Relaxed structures from a DFT study of atomic Si adsorbed on Ru(10-11)

They can include metastable forms and reference structures, such as a clean host or a free molecule. Learned potentials proposed many of the starting structures, and made any amorphous part.

A slab (Ru56Si), relaxed in rev-vdW-DF2 with the first 28 atoms held:
57
Lattice="9.7555 0 0 -4.8777 9.4871 0 0 0 20" pbc="T T F"
Ru 3.493 0 6
Ru 8.371 1.355 6
Ru 3.493 2.711 6
Ru -1.385 4.066 6
Ru 3.493 5.421 6
Ru -1.385 6.777 6
Ru 3.493 8.132 6
Ru 0.866 0 6.343
Ru 5.743 1.355 6.343
Ru 0.866 2.711 6.343
Ru 5.744 4.066 6.343
Ru 0.866 5.421 6.343
Ru 5.744 6.777 6.343
Ru 0.866 8.132 6.343
Ru 7.241 0 8.058
Ru 2.363 1.355 8.058
Ru 7.241 2.711 8.058
Ru 2.363 4.066 8.058
Ru -2.515 5.421 8.058
Ru 2.363 6.777 8.058
Ru -2.515 8.132 8.058
Ru 4.614 0 8.401
Ru -0.264 1.355 8.401
Ru 4.614 2.711 8.401
Ru -0.264 4.066 8.401
Ru 4.614 5.421 8.401
Ru -0.264 6.777 8.401
Ru 4.614 8.132 8.401
Ru 6.097 1.356 10.132
Ru 1.228 2.723 10.135
Ru 6.108 6.777 10.133
Ru 1.22 8.145 10.132
Ru 1.232 0.006 10.166
Ru 6.092 4.071 10.155
Ru 1.215 5.431 10.153
Ru 8.35 0.005 10.503
Ru 3.475 1.361 10.48
Ru 8.347 2.7 10.496
Ru 3.47 4.085 10.478
Ru -1.407 5.414 10.48
Ru 3.472 6.796 10.493
Ru -1.402 8.137 10.48
Ru 5.008 0.005 12.14
Ru 4.988 2.716 12.139
Ru 0.127 4.083 12.138
Ru 5.006 5.416 12.14
Ru 0.11 6.781 12.138
Ru 0.17 1.378 12.189
Ru 5.048 8.118 12.186
Ru 2.396 0.008 12.437
Ru 2.349 2.736 12.425
Ru 7.212 4.079 12.425
Ru 2.335 5.42 12.424
Ru -2.527 6.766 12.426
Ru 7.189 1.423 12.478
Ru 2.313 8.075 12.482
Si 8.674 0.001 13.714

A slab (Ru56Si), relaxed in rev-vdW-DF2 with the first 28 atoms held:
57
Lattice="9.7555 0 0 -4.8777 9.4871 0 0 0 20" pbc="T T F"
Ru 3.493 0 6
Ru 8.371 1.355 6
Ru 3.493 2.711 6
Ru -1.385 4.066 6
Ru 3.493 5.421 6
Ru -1.385 6.777 6
Ru 3.493 8.132 6
Ru 0.866 0 6.343
Ru 5.743 1.355 6.343
Ru 0.866 2.711 6.343
Ru 5.744 4.066 6.343
Ru 0.866 5.421 6.343
Ru 5.744 6.777 6.343
Ru 0.866 8.132 6.343
Ru 7.241 0 8.058
Ru 2.363 1.355 8.058
Ru 7.241 2.711 8.058
Ru 2.363 4.066 8.058
Ru -2.515 5.421 8.058
Ru 2.363 6.777 8.058
Ru -2.515 8.132 8.058
Ru 4.614 0 8.401
Ru -0.264 1.355 8.401
Ru 4.614 2.711 8.401
Ru -0.264 4.066 8.401
Ru 4.614 5.421 8.401
Ru -0.264 6.777 8.401
Ru 4.614 8.132 8.401
Ru 1.231 5.428 10.15
Ru 6.102 6.786 10.149
Ru 1.221 0.011 10.156
Ru 6.102 1.363 10.151
Ru 1.232 2.718 10.151
Ru 6.11 4.074 10.173
Ru 1.219 8.136 10.156
Ru 8.354 0.007 10.5
Ru 3.464 1.35 10.477
Ru 8.351 2.711 10.475
Ru 3.496 4.07 10.488
Ru -1.407 5.431 10.479
Ru 3.462 6.793 10.473
Ru -1.404 8.134 10.501
Ru 0.146 4.069 12.136
Ru 5.017 8.147 12.146
Ru 0.142 9.485 12.145
Ru 0.125 1.366 12.152
Ru 4.975 2.693 12.176
Ru 4.97 5.457 12.173
Ru 0.126 6.776 12.153
Ru 2.343 0.018 12.429
Ru 7.231 1.331 12.43
Ru 2.327 2.712 12.432
Ru 2.325 5.432 12.428
Ru -2.526 6.814 12.432
Ru 2.344 8.125 12.431
Ru 7.338 4.07 12.481
Si 5.56 4.085 14.025
